Relaxed structures: I41/amd Sn(101) on P-3m1 PtSe2(0001)

4 cells of Sn(101) on 6 of PtSe2(0001), with [10-1] along [1-100]; the film is strained by −2.8% and −4.1% in the plane and +4.2% along its normal. The learned potential PET-MAD placed the film on the substrate, for up to three pairs of terminations. DFT then relaxed up to 6 Å on each side of the interface, with the rest of the substrate held and the rest of the film rigid, and the same atoms of each slab alone.

The interface (Pt18Se36Sn40), relaxed in r2SCAN+rVV10:
94
Lattice="0 6.461 0 -11.1908 0 0 0 0 43.2" pbc="T T F"
Se -9.32 1.076 7.492
Se -5.59 1.076 7.492
Se -1.86 1.076 7.492
Se -11.185 4.306 7.492
Se -7.455 4.306 7.492
Se -3.725 4.306 7.492
Pt -9.32 3.23 8.797
Pt -5.59 3.23 8.797
Pt -1.86 3.23 8.797
Pt -11.186 6.46 8.797
Pt -7.455 6.46 8.797
Pt -3.725 6.46 8.797
Se -11.188 2.152 10.084
Se -7.458 2.152 10.084
Se -3.728 2.152 10.084
Se -9.323 5.383 10.084
Se -5.593 5.383 10.084
Se -1.863 5.383 10.084
Se -9.326 1.077 12.783
Se -5.595 1.077 12.783
Se -1.865 1.077 12.783
Se -7.461 4.307 12.783
Se -3.73 4.307 12.783
Se 0 4.307 12.783
Pt -7.461 0 14.086
Pt -3.73 0 14.086
Pt 0 0 14.086
Pt -9.326 3.231 14.086
Pt -5.595 3.231 14.086
Pt -1.865 3.231 14.086
Se -7.461 2.154 15.389
Se -3.73 2.154 15.389
Se 0 2.154 15.389
Se -9.326 5.384 15.389
Se -5.595 5.384 15.389
Se -1.865 5.384 15.389
Se -9.295 1.087 17.992
Se -1.911 1.084 18.029
Se -7.414 4.314 18.027
Se -0.031 4.317 17.991
Se -5.576 1.08 18.061
Se -3.748 4.311 18.061
Pt -7.444 0.009 19.326
Pt -0.01 0.011 19.263
Pt -9.316 3.242 19.263
Pt -1.881 3.24 19.328
Pt -3.736 0.012 19.369
Pt -5.588 3.244 19.368
Se -11.18 2.15 20.581
Se -9.336 5.381 20.58
Se -7.472 2.164 20.651
Se -3.724 2.178 20.709
Se -5.602 5.409 20.71
Se -1.853 5.395 20.653
Sn -6.06 0.986 23.138
Sn -3.267 4.217 23.138
Sn -0.476 0.959 23.265
Sn -8.852 4.19 23.265
Sn -8.838 0.537 24.197
Sn -3.297 0.508 24.23
Sn -6.031 3.739 24.23
Sn -0.49 3.767 24.197
Sn -3.263 2.864 26.02
Sn -6.061 6.095 26.02
Sn -8.861 2.824 26.116
Sn -0.463 6.054 26.115
Sn -6.048 2.42 27.061
Sn -0.48 2.417 27.055
Sn -8.844 5.648 27.055
Sn -3.276 5.65 27.061
Sn -8.861 1.431 29.007
Sn -3.265 1.431 29.007
Sn -6.063 4.661 29.007
Sn -0.468 4.661 29.007
Sn -6.064 1.01 29.894
Sn -0.468 1.01 29.894
Sn -8.862 4.24 29.894
Sn -3.266 4.24 29.894
Sn -8.858 0.002 31.849
Sn -3.262 0.002 31.849
Sn -6.06 3.233 31.849
Sn -0.465 3.233 31.849
Sn -8.86 2.789 32.901
Sn -3.264 2.789 32.901
Sn -6.062 6.02 32.901
Sn -0.466 6.02 32.901
Sn -6.067 1.997 34.719
Sn -0.472 1.997 34.719
Sn -8.865 5.227 34.719
Sn -3.27 5.227 34.719
Sn -8.866 1.581 35.733
Sn -3.271 1.581 35.733
Sn -6.069 4.811 35.733
Sn -0.473 4.811 35.733

The strained slab of I41/amd Sn(101) alone (Sn40), relaxed in r2SCAN+rVV10:
40
Lattice="0 6.461 0 -11.1908 0 0 0 0 25.6" pbc="T T F"
Sn -6.06 0.864 6.527
Sn -0.465 0.865 6.528
Sn -8.857 4.096 6.527
Sn -3.262 4.095 6.529
Sn -8.858 0.454 7.562
Sn -3.262 0.454 7.562
Sn -6.06 3.683 7.561
Sn -0.464 3.684 7.562
Sn -8.855 2.873 9.339
Sn -3.259 2.872 9.34
Sn -6.057 6.103 9.339
Sn -0.462 6.103 9.339
Sn -6.058 2.417 10.415
Sn -0.462 2.417 10.415
Sn -8.855 5.648 10.415
Sn -3.26 5.648 10.415
Sn -8.856 1.431 12.359
Sn -3.26 1.431 12.359
Sn -6.058 4.661 12.359
Sn -0.463 4.661 12.359
Sn -6.059 1.01 13.246
Sn -0.464 1.01 13.246
Sn -8.857 4.24 13.246
Sn -3.261 4.24 13.246
Sn -8.853 0.002 15.201
Sn -3.258 0.002 15.201
Sn -6.055 3.232 15.201
Sn -0.46 3.232 15.201
Sn -8.855 2.789 16.253
Sn -3.259 2.789 16.253
Sn -6.057 6.02 16.253
Sn -0.462 6.02 16.253
Sn -6.063 1.997 18.071
Sn -0.467 1.997 18.071
Sn -8.86 5.227 18.071
Sn -3.265 5.227 18.071
Sn -8.862 1.581 19.085
Sn -3.266 1.581 19.085
Sn -6.064 4.811 19.085
Sn -0.468 4.811 19.085
